Relaxed structures from a DFT study of ZrCl4 adsorbed on bare W(110)

They can include metastable forms and reference structures, such as a clean host or a free molecule. Learned potentials proposed many of the starting structures, and made any amorphous part.

A slab (Cl4W64Zr), relaxed in r2SCAN+rVV10 with the first 32 atoms held:
69
Lattice="10.9511 0 0 -3.6504 10.3248 0 0 0 28" pbc="T T F"
W 0.913 1.291 5
W 3.65 1.291 5
W 6.388 1.291 5
W 9.126 1.291 5
W 0 3.872 5
W 2.738 3.872 5
W 5.476 3.872 5
W 8.213 3.872 5
W -0.913 6.453 5
W 1.825 6.453 5
W 4.563 6.453 5
W 7.301 6.453 5
W -1.825 9.034 5
W 0.913 9.034 5
W 3.65 9.034 5
W 6.388 9.034 5
W 0 0 7.235
W 2.738 0 7.235
W 5.476 0 7.235
W 8.213 0 7.235
W -0.913 2.581 7.235
W 1.825 2.581 7.235
W 4.563 2.581 7.235
W 7.301 2.581 7.235
W -1.825 5.162 7.235
W 0.913 5.162 7.235
W 3.65 5.162 7.235
W 6.388 5.162 7.235
W -2.738 7.744 7.235
W 0 7.744 7.235
W 2.738 7.744 7.235
W 5.476 7.744 7.235
W 0.915 1.29 9.478
W 3.664 1.282 9.476
W 6.394 1.292 9.484
W 9.139 1.309 9.469
W 0.014 3.877 9.477
W 2.744 3.864 9.469
W 5.474 3.875 9.473
W 8.213 3.873 9.487
W 1.824 6.448 9.473
W -0.92 6.455 9.476
W 4.551 6.462 9.486
W 7.294 6.454 9.471
W -1.822 9.034 9.475
W 0.925 9.023 9.486
W 3.643 9.035 9.469
W 6.389 9.036 9.476
W 8.252 0.015 11.641
W 1.817 2.555 11.636
W 4.56 2.584 11.631
W 7.252 2.638 11.646
W 0.893 5.134 11.597
W 3.668 5.123 11.631
W 6.391 5.188 11.639
W 9.113 5.172 11.631
W -0.029 7.735 11.624
W 8.199 7.733 11.643
W -3.591 10.276 11.639
W -0.909 10.321 11.631
W -0.89 2.562 11.661
W 2.725 7.699 11.726
W 5.464 7.781 11.675
W 1.835 10.323 11.733
Cl 8.521 1.704 13.6
Zr 3.795 9.182 14.063
Cl 2.328 7.207 14.204
Cl 5.417 0.297 14.263
Cl 5.665 8.795 15.477

A slab (Cl4W64Zr), relaxed in rev-vdW-DF2 with the first 32 atoms held:
69
Lattice="10.9873 0 0 -3.6624 10.3589 0 0 0 28.0924" pbc="T T F"
W 0.916 1.295 5.016
W 3.662 1.295 5.016
W 6.409 1.295 5.016
W 9.156 1.295 5.016
W 0 3.885 5.016
W 2.747 3.885 5.016
W 5.494 3.885 5.016
W 8.24 3.885 5.016
W -0.916 6.474 5.016
W 1.831 6.474 5.016
W 4.578 6.474 5.016
W 7.325 6.474 5.016
W -1.831 9.064 5.016
W 0.916 9.064 5.016
W 3.662 9.064 5.016
W 6.409 9.064 5.016
W 0 0 7.259
W 2.747 0 7.259
W 5.494 0 7.259
W 8.24 0 7.259
W -0.916 2.59 7.259
W 1.831 2.59 7.259
W 4.578 2.59 7.259
W 7.325 2.59 7.259
W -1.831 5.179 7.259
W 0.916 5.179 7.259
W 3.662 5.179 7.259
W 6.409 5.179 7.259
W -2.747 7.77 7.259
W 0 7.77 7.259
W 2.747 7.77 7.259
W 5.494 7.77 7.259
W 0.909 1.3 9.5
W 3.65 1.269 9.48
W 6.406 1.291 9.508
W 9.142 1.304 9.504
W -0.004 3.887 9.503
W 2.752 3.885 9.501
W 5.495 3.891 9.493
W 8.228 3.898 9.509
W -0.905 6.472 9.501
W 1.848 6.467 9.509
W 4.591 6.464 9.519
W 7.331 6.486 9.496
W -1.839 9.061 9.514
W 0.922 9.06 9.511
W 3.659 9.063 9.513
W 6.401 9.073 9.502
W 1.774 2.604 11.649
W 4.529 2.553 11.633
W -2.732 7.793 11.636
W -0.005 0.023 11.672
W 2.722 0.005 11.663
W 8.245 0.006 11.667
W -0.915 2.593 11.664
W -1.789 5.191 11.656
W 0.915 5.183 11.666
W 6.434 5.219 11.747
W 0.014 7.761 11.666
W 2.742 7.762 11.669
W 5.481 7.811 11.663
W 1.871 10.319 11.698
W 7.321 2.614 11.754
W 3.676 5.134 11.802
Cl 4.41 1.048 13.784
Zr 5.416 3.692 13.973
Cl 6.814 5.758 14.214
Cl 7.521 2.336 14.285
Cl 3.373 5.117 14.354

A slab (Cl4W64Zr), relaxed in vdW-DF2 with the first 32 atoms held:
69
Lattice="11.2424 0 0 -3.7475 10.5994 0 0 0 28.7448" pbc="T T F"
W 0.937 1.325 5.133
W 3.747 1.325 5.133
W 6.558 1.325 5.133
W 9.369 1.325 5.133
W 0 3.975 5.133
W 2.811 3.975 5.133
W 5.622 3.975 5.133
W 8.431 3.975 5.133
W -0.937 6.625 5.133
W 1.873 6.625 5.133
W 4.684 6.625 5.133
W 7.495 6.625 5.133
W -1.874 9.274 5.133
W 0.937 9.274 5.133
W 3.747 9.274 5.133
W 6.558 9.274 5.133
W 0 0 7.428
W 2.811 0 7.428
W 5.622 0 7.428
W 8.431 0 7.428
W -0.937 2.65 7.428
W 1.873 2.65 7.428
W 4.684 2.65 7.428
W 7.495 2.65 7.428
W -1.874 5.299 7.428
W 0.937 5.299 7.428
W 3.747 5.299 7.428
W 6.558 5.299 7.428
W -2.811 7.95 7.428
W 0 7.95 7.428
W 2.811 7.95 7.428
W 5.622 7.95 7.428
W 0.925 1.33 9.723
W 3.738 1.311 9.713
W 6.548 1.335 9.737
W 9.349 1.338 9.733
W 0 3.975 9.728
W 2.823 3.967 9.738
W 5.622 3.975 9.741
W 8.419 3.982 9.737
W -0.925 6.619 9.723
W 1.893 6.611 9.732
W 4.695 6.615 9.737
W 7.504 6.638 9.713
W -1.874 9.274 9.738
W 0.946 9.265 9.723
W 3.747 9.274 9.728
W 6.549 9.284 9.723
W 8.43 0.004 11.937
W 11.228 0.01 11.943
W 1.821 2.642 11.923
W 10.301 2.65 11.937
W -1.822 5.307 11.922
W 0.941 5.299 11.936
W 0.016 7.939 11.944
W 2.813 7.946 11.936
W -2.793 7.973 11.907
W 5.611 8.002 11.923
W 1.884 10.548 11.922
W -0.953 10.575 11.908
W 4.641 2.587 11.997
W 6.602 5.362 11.996
W 7.47 2.668 12.071
W 3.771 5.282 12.067
Zr 5.617 3.979 14.377
Cl 4.147 1.911 14.644
Cl 7.071 6.058 14.646
Cl 7.708 2.503 14.712
Cl 3.522 5.456 14.704
